Relaxed structures from a DFT study of Al on In's site next to C on O's site in In2O3 (Ia-3); on the In site with 6 O at 2.13 to 2.23 Å

They can include metastable forms, forms that only their symmetry keeps from distorting, and reference structures, such as a clean host or a free molecule. Many lattices were held, and may come from another functional. Learned potentials proposed many of the starting structures, and made any amorphous part.

A supercell with the defect (1 Al, 1 C, 63 In and 95 O atoms, charge +2), relaxed in r2SCAN:
160
Lattice="0 -10.157 -10.157 0 -10.157 10.157 -10.157 0 10.157" pbc="T T T"
In -2.203 -10.129 -7.598
In -0.002 -7.598 -7.26
O -0.94 -11.57 -6.424
O -1.425 -8.82 -6.027
In -4.921 -10.166 -5.169
In -2.477 -12.387 -5.108
O -1.402 -13.908 -4.107
O -3.651 -8.788 -4.088
O -4.027 -11.586 -3.781
O -1.303 -11.136 -3.655
O -0.952 -6.488 -3.734
In -2.196 -15.23 -2.558
C -6.823 -10.152 -2.557
In -2.83 -10.159 -2.541
In -2.182 -5.065 -2.526
In -4.929 -12.79 -2.296
In -0.093 -17.682 -2.163
O -6.182 -10.94 -1.763
O -3.714 -14.296 -1.41
O -1.316 -9.17 -1.419
O -0.96 -13.813 -1.349
O -4.06 -8.735 -1.313
O -0.954 -3.615 -1.314
O -3.658 -11.516 -0.989
O -1.409 -6.402 -0.977
O -1.468 -16.547 -0.95
In -5.096 -15.203 0.012
In -0.001 -15.225 0.011
In -2.518 -13.039 0.004
In -7.67 -12.356 -0.009
In -2.487 -7.934 0.026
In -5.081 -5.066 0.014
In -0.004 -5.085 0.009
In -2.562 -2.881 0.007
In -0.118 -20.283 0.114
In -4.942 -10.146 0.079
O -6.482 -8.833 0.905
O -3.685 -16.554 0.987
O -1.425 -11.483 0.956
O -3.649 -6.414 0.966
O -1.459 -1.345 1.002
O -6.069 -11.566 1.221
O -4.121 -13.783 1.325
O -4.111 -3.659 1.342
O -1.031 -18.835 1.367
O -1.349 -14.268 1.42
O -8.835 -11.125 1.363
O -0.946 -8.736 1.355
O -6.419 -6.049 1.438
O -1.344 -4.109 1.424
O -3.698 -9.151 1.47
In -0.004 -12.704 2.179
In -5.078 -7.6 2.199
In -0.016 -2.558 2.206
In -2.89 -15.229 2.538
In -7.286 -10.137 2.501
In -2.875 -5.087 2.542
In -2.183 -10.168 2.552
In -5.1 -12.697 2.854
In -0.001 -7.619 2.891
In -5.081 -2.566 2.878
O -3.766 -11.128 3.629
O -8.825 -9.186 3.621
O -3.698 -1.023 3.602
O -1.347 -16.195 3.651
O -6.428 -14.282 3.654
O -9.188 -13.822 3.727
O -1.02 -11.641 3.723
O -6.064 -8.732 3.708
O -4.106 -6.512 3.739
O -1.339 -6.067 3.656
O -6.438 -4.081 3.662
O -4.114 -16.674 3.751
O -6.522 -11.506 4.037
O -3.682 -13.906 4.088
O -1.382 -8.854 4.136
O -8.735 -6.409 4.116
O -3.644 -3.752 4.107
In -2.514 -17.415 5.075
In -5.09 -15.257 5.063
In -0.006 -15.223 5.07
In -7.611 -13.045 5.071
In -2.586 -12.377 5.068
In -10.13 -10.16 5.08
In -5.092 -10.155 5.056
In -7.617 -7.956 5.07
In -2.542 -7.302 5.069
In -5.084 -5.089 5.061
In 0.001 -5.078 5.072
In -7.643 -2.829 5.055
O -1.457 -13.906 6.044
O -8.7 -11.507 6.049
O -3.66 -8.824 6.045
O -6.471 -16.731 6.114
O -6.516 -6.407 6.051
O -6.046 -13.865 6.415
O -4.122 -11.589 6.406
O -9.173 -8.735 6.41
O -0.965 -6.518 6.399
O -6.044 -3.649 6.39
O -3.71 -16.164 6.49
O -8.804 -14.289 6.497
O -1.316 -11.133 6.511
O -6.411 -9.183 6.488
O -3.733 -6.048 6.495
O -8.816 -4 6.508
O -6.207 -19.611 6.707
In -10.126 -12.699 7.283
In -0.067 -12.723 7.269
In -5.087 -7.601 7.274
In -4.931 -17.679 7.353
In -7.276 -15.249 7.626
In -7.941 -10.154 7.617
In -2.906 -10.153 7.614
In -7.276 -5.045 7.605
In -10.13 -7.61 7.949
In -5.083 -12.705 7.955
O -8.818 -16.226 8.737
O -3.735 -14.268 8.735
O -6.408 -11.126 8.742
O -1.349 -9.185 8.73
O -8.808 -6.013 8.728
O -9.174 -1.275 8.682
O -6.042 -16.661 8.837
O -9.172 -11.572 8.822
O -4.132 -8.719 8.823
O -6.049 -6.439 8.816
O -6.475 -3.582 9.126
O -6.506 -13.899 9.183
O -3.655 -11.489 9.186
O -8.707 -8.799 9.182
O -8.858 -18.955 9.252
In -7.616 -17.419 10.175
In -7.614 -12.352 10.161
In -5.087 -10.157 10.172
In -10.135 -10.149 10.157
In -2.6 -7.931 10.165
In -7.612 -7.261 10.157
O -8.729 -13.897 11.123
O -8.74 -3.73 11.109
O -6.514 -8.801 11.179
O -9.188 -16.667 11.494
O -6.055 -11.581 11.522
O -9.187 -6.497 11.51
O -8.819 -11.12 11.603
O -3.766 -9.177 11.606
O -6.429 -6.026 11.578
In -5.099 -7.605 12.378
In -7.962 -15.231 12.701
In -7.271 -10.167 12.713
In -7.971 -5.083 12.699
O -9.201 -13.811 13.89
O -8.793 -9.189 13.863
O -6.04 -8.735 13.999
O -6.479 -11.454 14.326
O -8.728 -6.429 14.293
In -10.139 -10.266 15.176
In -7.648 -7.97 15.243
O -9.18 -8.874 16.689
Al -8.696 -9.912 18.046
